Relaxed structures from a DFT study of the etch step *Cu + *I → CuI(g) (the Cu is an adatom, and takes I from the terrace) on Cu(111) with 1.1 I per nm² on its terrace

They can include metastable forms and reference structures, such as a clean host or a free molecule. Learned potentials proposed many of the starting structures, and made any amorphous part.

A slab (Cu65I), relaxed in r2SCAN+rVV10 with the first 32 atoms held:
66
Lattice="10.07 0 0 -5.035 8.7209 0 0 0 20" pbc="T T F"
Cu 0 1.454 6
Cu 2.518 1.454 6
Cu 5.035 1.454 6
Cu 7.553 1.454 6
Cu -1.259 3.634 6
Cu 1.259 3.634 6
Cu 3.776 3.634 6
Cu 6.294 3.634 6
Cu -2.517 5.814 6
Cu 0 5.814 6
Cu 2.517 5.814 6
Cu 5.035 5.814 6
Cu -3.776 7.994 6
Cu -1.259 7.994 6
Cu 1.259 7.994 6
Cu 3.776 7.994 6
Cu 1.259 0.727 8.056
Cu 3.776 0.727 8.056
Cu 6.294 0.727 8.056
Cu 8.811 0.727 8.056
Cu 0 2.907 8.056
Cu 2.517 2.907 8.056
Cu 5.035 2.907 8.056
Cu 7.552 2.907 8.056
Cu -1.259 5.087 8.056
Cu 1.259 5.087 8.056
Cu 3.776 5.087 8.056
Cu 6.294 5.087 8.056
Cu -2.518 7.267 8.056
Cu 0 7.267 8.056
Cu 2.518 7.267 8.056
Cu 5.035 7.267 8.056
Cu 2.518 0.007 10.109
Cu 5.025 0.003 10.122
Cu 7.542 0.001 10.109
Cu 10.065 0.008 10.098
Cu -1.265 2.19 10.098
Cu 1.265 2.18 10.121
Cu 3.769 2.179 10.123
Cu 6.274 2.175 10.12
Cu -2.517 4.362 10.098
Cu -0.009 4.36 10.079
Cu 2.511 4.361 10.088
Cu 5.025 4.361 10.109
Cu -3.778 6.544 10.096
Cu 1.25 6.544 10.088
Cu 3.768 6.543 10.098
Cu -1.26 6.556 10.12
Cu -0.024 1.454 12.136
Cu 7.561 1.459 12.137
Cu 1.241 3.627 12.13
Cu 6.297 3.648 12.134
Cu 3.761 3.672 12.147
Cu -2.536 5.805 12.131
Cu -0.02 5.811 12.128
Cu 2.542 5.837 12.127
Cu 5.037 5.821 12.138
Cu -3.808 7.984 12.12
Cu 3.775 8.004 12.142
Cu 2.475 1.469 12.176
Cu 5.068 1.48 12.18
Cu -1.26 3.639 12.157
Cu -1.274 7.96 12.176
Cu 1.277 7.973 12.15
Cu 1.28 5.108 13.957
I 3.791 0.733 14.38

A slab (Cu65I), relaxed in r2SCAN+rVV10 with the first 32 atoms held:
66
Lattice="10.07 0 0 -5.035 8.7209 0 0 0 20" pbc="T T F"
Cu 0 1.454 6
Cu 2.518 1.454 6
Cu 5.035 1.454 6
Cu 7.553 1.454 6
Cu -1.259 3.634 6
Cu 1.259 3.634 6
Cu 3.776 3.634 6
Cu 6.294 3.634 6
Cu -2.517 5.814 6
Cu 0 5.814 6
Cu 2.517 5.814 6
Cu 5.035 5.814 6
Cu -3.776 7.994 6
Cu -1.259 7.994 6
Cu 1.259 7.994 6
Cu 3.776 7.994 6
Cu 1.259 0.727 8.056
Cu 3.776 0.727 8.056
Cu 6.294 0.727 8.056
Cu 8.811 0.727 8.056
Cu 0 2.907 8.056
Cu 2.517 2.907 8.056
Cu 5.035 2.907 8.056
Cu 7.552 2.907 8.056
Cu -1.259 5.087 8.056
Cu 1.259 5.087 8.056
Cu 3.776 5.087 8.056
Cu 6.294 5.087 8.056
Cu -2.518 7.267 8.056
Cu 0 7.267 8.056
Cu 2.518 7.267 8.056
Cu 5.035 7.267 8.056
Cu 2.513 0.003 10.097
Cu 7.544 -0.001 10.103
Cu 10.063 0.004 10.09
Cu -1.268 2.197 10.121
Cu 1.254 2.185 10.099
Cu 3.767 2.188 10.11
Cu 6.288 2.194 10.114
Cu -0.017 4.36 10.107
Cu 2.512 4.365 10.078
Cu 5.033 4.361 10.124
Cu 7.547 4.363 10.125
Cu -3.772 6.537 10.109
Cu -1.267 6.534 10.118
Cu 1.252 6.544 10.08
Cu 3.769 6.542 10.095
Cu -0.001 8.72 10.1
Cu -0.001 1.44 12.134
Cu 2.511 1.448 12.14
Cu 5.016 1.445 12.134
Cu 7.543 1.428 12.132
Cu 1.264 3.604 12.123
Cu 0.006 5.842 12.131
Cu 2.539 5.838 12.121
Cu 5.014 5.835 12.127
Cu -3.787 8.012 12.129
Cu -1.265 8.012 12.132
Cu 3.775 8.004 12.136
Cu -1.235 3.619 12.201
Cu 3.742 3.64 12.158
Cu 6.251 3.612 12.176
Cu -2.531 5.855 12.176
Cu 1.252 7.991 12.159
Cu 1.306 5.075 13.951
I 7.477 4.384 14.396

A slab (Cu65I), relaxed in r2SCAN+rVV10 with the first 32 atoms held:
66
Lattice="10.07 0 0 -5.035 8.7209 0 0 0 22.5" pbc="T T F"
Cu 0 1.454 6
Cu 2.518 1.454 6
Cu 5.035 1.454 6
Cu 7.553 1.454 6
Cu -1.259 3.634 6
Cu 1.259 3.634 6
Cu 3.776 3.634 6
Cu 6.294 3.634 6
Cu -2.517 5.814 6
Cu 0 5.814 6
Cu 2.517 5.814 6
Cu 5.035 5.814 6
Cu -3.776 7.994 6
Cu -1.259 7.994 6
Cu 1.259 7.994 6
Cu 3.776 7.994 6
Cu 1.259 0.727 8.056
Cu 3.776 0.727 8.056
Cu 6.294 0.727 8.056
Cu 8.811 0.727 8.056
Cu 0 2.907 8.056
Cu 2.517 2.907 8.056
Cu 5.035 2.907 8.056
Cu 7.552 2.907 8.056
Cu -1.259 5.087 8.056
Cu 1.259 5.087 8.056
Cu 3.776 5.087 8.056
Cu 6.294 5.087 8.056
Cu -2.518 7.267 8.056
Cu 0 7.267 8.056
Cu 2.518 7.267 8.056
Cu 5.035 7.267 8.056
Cu 2.518 0.007 10.106
Cu 5.025 0.004 10.121
Cu 7.542 0.002 10.108
Cu 10.063 0.008 10.095
Cu -1.264 2.19 10.096
Cu 1.265 2.181 10.119
Cu 3.768 2.18 10.12
Cu 6.274 2.176 10.118
Cu -2.518 4.363 10.096
Cu -0.009 4.361 10.077
Cu 2.509 4.361 10.086
Cu 5.025 4.362 10.107
Cu -3.779 6.544 10.094
Cu 1.25 6.545 10.087
Cu 3.767 6.544 10.096
Cu -1.261 6.557 10.119
Cu -0.024 1.455 12.133
Cu 7.561 1.46 12.135
Cu 1.24 3.628 12.129
Cu 3.761 3.673 12.145
Cu 6.296 3.651 12.131
Cu -2.537 5.807 12.128
Cu -0.021 5.813 12.127
Cu 2.542 5.838 12.125
Cu 5.035 5.822 12.135
Cu -3.809 7.986 12.118
Cu 1.278 7.974 12.148
Cu 3.774 8.005 12.139
Cu 2.474 1.469 12.174
Cu 5.067 1.481 12.177
Cu -1.261 3.641 12.154
Cu -1.275 7.962 12.172
Cu 1.279 5.11 13.955
I 3.794 0.736 14.378

A molecule (CuI), relaxed in r2SCAN+rVV10:
2
CuI
Cu -0.587 0.963 -0.262
I 0.587 -0.963 0.262

A slab (Cu65I), relaxed in r2SCAN+rVV10 with the first 32 atoms held:
66
Lattice="10.07 0 0 -5.035 8.7209 0 0 0 22.5" pbc="T T F"
Cu 0 1.454 6
Cu 2.518 1.454 6
Cu 5.035 1.454 6
Cu 7.553 1.454 6
Cu -1.259 3.634 6
Cu 1.259 3.634 6
Cu 3.776 3.634 6
Cu 6.294 3.634 6
Cu -2.517 5.814 6
Cu 0 5.814 6
Cu 2.517 5.814 6
Cu 5.035 5.814 6
Cu -3.776 7.994 6
Cu -1.259 7.994 6
Cu 1.259 7.994 6
Cu 3.776 7.994 6
Cu 1.259 0.727 8.056
Cu 3.776 0.727 8.056
Cu 6.294 0.727 8.056
Cu 8.811 0.727 8.056
Cu 0 2.907 8.056
Cu 2.517 2.907 8.056
Cu 5.035 2.907 8.056
Cu 7.552 2.907 8.056
Cu -1.259 5.087 8.056
Cu 1.259 5.087 8.056
Cu 3.776 5.087 8.056
Cu 6.294 5.087 8.056
Cu -2.518 7.267 8.056
Cu 0 7.267 8.056
Cu 2.518 7.267 8.056
Cu 5.035 7.267 8.056
Cu 2.514 0.017 10.12
Cu 7.54 0.001 10.11
Cu 10.063 0 10.096
Cu -1.266 2.192 10.105
Cu 1.258 2.174 10.096
Cu 3.764 2.188 10.121
Cu 6.286 2.187 10.1
Cu -2.521 4.369 10.1
Cu -0.01 4.37 10.087
Cu 2.518 4.361 10.094
Cu 5.016 4.357 10.122
Cu -3.778 6.545 10.092
Cu -1.263 6.545 10.098
Cu 1.247 6.547 10.085
Cu 3.771 6.545 10.095
Cu -0.004 8.719 10.11
Cu -0.031 1.438 12.121
Cu 5.053 1.443 12.13
Cu 7.546 1.459 12.143
Cu 1.212 3.606 12.067
Cu 6.304 3.641 12.134
Cu -2.528 5.824 12.134
Cu 5.038 5.833 12.128
Cu 2.521 5.859 12.105
Cu -3.786 7.995 12.137
Cu -1.268 8 12.139
Cu 3.771 8.003 12.141
Cu 2.508 1.443 12.197
Cu -1.267 3.65 12.158
Cu 3.791 3.652 12.192
Cu -0.025 5.843 12.162
Cu 1.251 7.986 12.176
Cu 1.3 4.988 13.958
I 2.742 2.951 14.608

A slab (Cu65I), relaxed in r2SCAN+rVV10 with the first 32 atoms held:
66
Lattice="10.07 0 0 -5.035 8.7209 0 0 0 22.5" pbc="T T F"
Cu 0 1.454 6
Cu 2.518 1.454 6
Cu 5.035 1.454 6
Cu 7.553 1.454 6
Cu -1.259 3.634 6
Cu 1.259 3.634 6
Cu 3.776 3.634 6
Cu 6.294 3.634 6
Cu -2.517 5.814 6
Cu 0 5.814 6
Cu 2.517 5.814 6
Cu 5.035 5.814 6
Cu -3.776 7.994 6
Cu -1.259 7.994 6
Cu 1.259 7.994 6
Cu 3.776 7.994 6
Cu 1.259 0.727 8.056
Cu 3.776 0.727 8.056
Cu 6.294 0.727 8.056
Cu 8.811 0.727 8.056
Cu 0 2.907 8.056
Cu 2.517 2.907 8.056
Cu 5.035 2.907 8.056
Cu 7.552 2.907 8.056
Cu -1.259 5.087 8.056
Cu 1.259 5.087 8.056
Cu 3.776 5.087 8.056
Cu 6.294 5.087 8.056
Cu -2.518 7.267 8.056
Cu 0 7.267 8.056
Cu 2.518 7.267 8.056
Cu 5.035 7.267 8.056
Cu -0.006 0.011 10.116
Cu 2.512 0.014 10.117
Cu 5.029 0.004 10.099
Cu 7.546 0.002 10.104
Cu -1.249 2.179 10.122
Cu 1.253 2.176 10.107
Cu 3.757 2.185 10.116
Cu 6.29 2.185 10.098
Cu -0.018 4.371 10.082
Cu 2.511 4.365 10.078
Cu 5.032 4.37 10.089
Cu 7.539 4.367 10.092
Cu -1.265 6.547 10.105
Cu 1.26 6.543 10.109
Cu 3.766 6.544 10.103
Cu 6.278 6.541 10.107
Cu 5.042 1.457 12.13
Cu 7.537 1.46 12.141
Cu 6.287 3.643 12.132
Cu -1.295 3.656 12.124
Cu 1.2 3.664 12.053
Cu 3.801 3.656 12.115
Cu -2.526 5.821 12.137
Cu -3.786 7.978 12.131
Cu -1.255 7.993 12.135
Cu 1.256 8.002 12.14
Cu 3.763 8.001 12.138
Cu 2.528 1.448 12.198
Cu -0.023 1.454 12.204
Cu -0.009 5.828 12.158
Cu 2.518 5.839 12.182
Cu 5.019 5.817 12.168
Cu 2.408 4.233 13.967
I 1.362 1.969 14.615

A slab (Cu65I), relaxed in r2SCAN+rVV10 with the first 32 atoms held:
66
Lattice="10.07 0 0 -5.035 8.7209 0 0 0 22.5" pbc="T T F"
Cu 0 1.454 6
Cu 2.518 1.454 6
Cu 5.035 1.454 6
Cu 7.553 1.454 6
Cu -1.259 3.634 6
Cu 1.259 3.634 6
Cu 3.776 3.634 6
Cu 6.294 3.634 6
Cu -2.517 5.814 6
Cu 0 5.814 6
Cu 2.517 5.814 6
Cu 5.035 5.814 6
Cu -3.776 7.994 6
Cu -1.259 7.994 6
Cu 1.259 7.994 6
Cu 3.776 7.994 6
Cu 1.259 0.727 8.056
Cu 3.776 0.727 8.056
Cu 6.294 0.727 8.056
Cu 8.811 0.727 8.056
Cu 0 2.907 8.056
Cu 2.517 2.907 8.056
Cu 5.035 2.907 8.056
Cu 7.552 2.907 8.056
Cu -1.259 5.087 8.056
Cu 1.259 5.087 8.056
Cu 3.776 5.087 8.056
Cu 6.294 5.087 8.056
Cu -2.518 7.267 8.056
Cu 0 7.267 8.056
Cu 2.518 7.267 8.056
Cu 5.035 7.267 8.056
Cu 2.512 0.004 10.104
Cu 5.028 0.006 10.102
Cu 7.548 0.003 10.103
Cu 10.06 0.014 10.12
Cu -1.257 2.188 10.124
Cu 1.246 2.172 10.086
Cu 3.767 2.196 10.105
Cu 6.286 2.188 10.103
Cu -2.517 4.359 10.12
Cu -0.021 4.369 10.086
Cu 2.511 4.365 10.08
Cu 5.029 4.37 10.097
Cu -1.268 6.548 10.107
Cu 1.263 6.54 10.107
Cu 3.77 6.543 10.099
Cu 6.276 6.539 10.105
Cu 1.229 3.628 12.03
Cu 7.519 1.449 12.13
Cu 2.528 1.452 12.135
Cu 5.026 1.461 12.139
Cu 6.278 3.641 12.139
Cu -2.531 5.829 12.14
Cu -0.009 5.843 12.131
Cu -3.781 7.993 12.14
Cu -1.267 8.003 12.143
Cu 1.252 7.999 12.141
Cu 3.762 7.995 12.139
Cu -0.015 1.431 12.198
Cu 3.789 3.648 12.163
Cu -1.295 3.652 12.195
Cu 2.524 5.832 12.167
Cu 5.023 5.818 12.165
Cu 2.311 4.243 13.978
I 0.079 2.957 14.555
